Relaxed structures: Cr2Pd2C

Films of Cr2Pd2C with (10-11) faces were cut to different thicknesses. Each has the bulk's composition, and bare surfaces. Indices refer to the conventional cell of the ordered crystal (R-3m). The in-plane lattice was held at the bulk's, and all atoms relaxed.

Cr2Pd2C (R-3m), relaxed in PBEsol:
{"group": "R-3m", "cell": {"a": 2.775, "c": 25.859}, "sites": [["C", "3a", 0, 0, 0], ["Cr", "6c", 0, 0, 0.3749], ["Pd", "6c", 0, 0, 0.1224]]}

The (10-11) surface of Cr2Pd2C (R-3m), 4.8 Å film, spin-polarized, relaxed in r2SCAN (doubtful):
10
Lattice="2.7965 0 0 -1.3982 8.6982 0 0 0 17.1879" pbc="T T F"
Cr 1.398 7.409 6.604
Pd 0 5.251 7.061
C 0 8.628 7.315
Pd 1.398 2.909 7.758
Cr 0 0.803 8.304
Cr 0 7.225 8.884
Pd 1.398 5.119 9.43
C 1.398 8.098 9.873
Pd 0 2.777 10.127
Cr 1.398 0.619 10.584

The (10-11) surface of Cr2Pd2C (R-3m), 4.8 Å film, spin-polarized, relaxed in PBEsol:
10
Lattice="2.7753 0 0 -1.3877 8.6568 0 0 0 17.1879" pbc="T T F"
Cr 1.388 7.371 6.747
Pd 0 5.24 7.109
C 0 8.579 7.312
Pd 1.388 2.904 7.744
Cr 0 0.799 8.313
Cr 0 7.191 8.874
Pd 1.388 5.086 9.444
C 1.388 8.067 9.876
Pd 0 2.749 10.079
Cr 1.388 0.618 10.441

The (10-11) surface of Cr2Pd2C (R-3m), 7.2 Å film, spin-polarized, relaxed in r2SCAN (doubtful):
15
Lattice="2.7965 0 0 -1.3982 8.6982 0 0 0 19.5812" pbc="T T F"
Cr 1.398 7.461 6.566
Pd 0 5.291 7.128
C 0 8.688 7.21
Pd 1.398 2.956 7.688
Cr 0 0.821 8.239
Cr 0 7.23 8.839
Pd 1.398 5.079 9.53
C 1.398 8.251 9.791
Pd 0 2.725 10.051
Cr 1.398 0.574 10.742
Cr 1.398 6.983 11.342
Pd 0 4.848 11.893
C 0 7.815 12.371
Pd 1.398 2.514 12.453
Cr 0 0.343 13.015

The (10-11) surface of Cr2Pd2C (R-3m), 7.2 Å film, spin-polarized, relaxed in PBEsol (doubtful):
15
Lattice="2.7753 0 0 -1.3877 8.6568 0 0 0 19.5812" pbc="T T F"
Cr 1.388 7.337 6.736
Pd 0 5.215 7.171
C 0 8.587 7.244
Pd 1.388 2.871 7.733
Cr 0 0.755 8.259
Cr 0 7.235 8.84
Pd 1.388 5.055 9.523
C 1.388 8.212 9.791
Pd 0 2.712 10.059
Cr 1.388 0.532 10.741
Cr 1.388 7.012 11.322
Pd 0 4.896 11.849
C 0 7.837 12.337
Pd 1.388 2.551 12.41
Cr 0 0.43 12.845

The (10-11) surface of Cr2Pd2C (R-3m), 9.6 Å film, spin-polarized, relaxed in r2SCAN (doubtful):
20
Lattice="2.7965 0 0 -1.3982 8.6982 0 0 0 21.9744" pbc="T T F"
Cr 1.398 7.388 6.441
Pd 0 5.279 7.102
C 0 8.631 7.095
Pd 1.398 2.994 7.709
Cr 0 0.839 8.057
Cr 0 7.248 8.778
Pd 1.398 5.087 9.52
C 1.398 8.333 9.688
Pd 0 2.7 10.064
Cr 1.398 0.573 10.699
Cr 1.398 7.007 11.275
Pd 0 4.881 11.911
C 0 7.946 12.287
Pd 1.398 2.494 12.455
Cr 0 0.333 13.196
Cr 0 6.742 13.918
Pd 1.398 4.586 14.266
Pd 0 2.302 14.873
C 1.398 7.648 14.88
Cr 1.398 0.193 15.533

The (10-11) surface of Cr2Pd2C (R-3m), 9.6 Å film, spin-polarized, relaxed in PBEsol:
20
Lattice="2.7753 0 0 -1.3877 8.6568 0 0 0 21.9744" pbc="T T F"
Cr 1.388 7.308 6.727
Pd 0 5.199 7.188
C 0 8.558 7.23
Pd 1.388 2.878 7.771
Cr 0 0.754 8.219
Cr 0 7.246 8.845
Pd 1.388 5.039 9.549
C 1.388 8.254 9.766
Pd 0 2.677 10.086
Cr 1.388 0.538 10.722
Cr 1.388 7.007 11.252
Pd 0 4.867 11.888
C 0 7.947 12.209
Pd 1.388 2.505 12.426
Cr 0 0.299 13.13
Cr 0 6.79 13.756
Pd 1.388 4.667 14.203
C 1.388 7.643 14.745
Pd 0 2.345 14.787
Cr 1.388 0.237 15.247
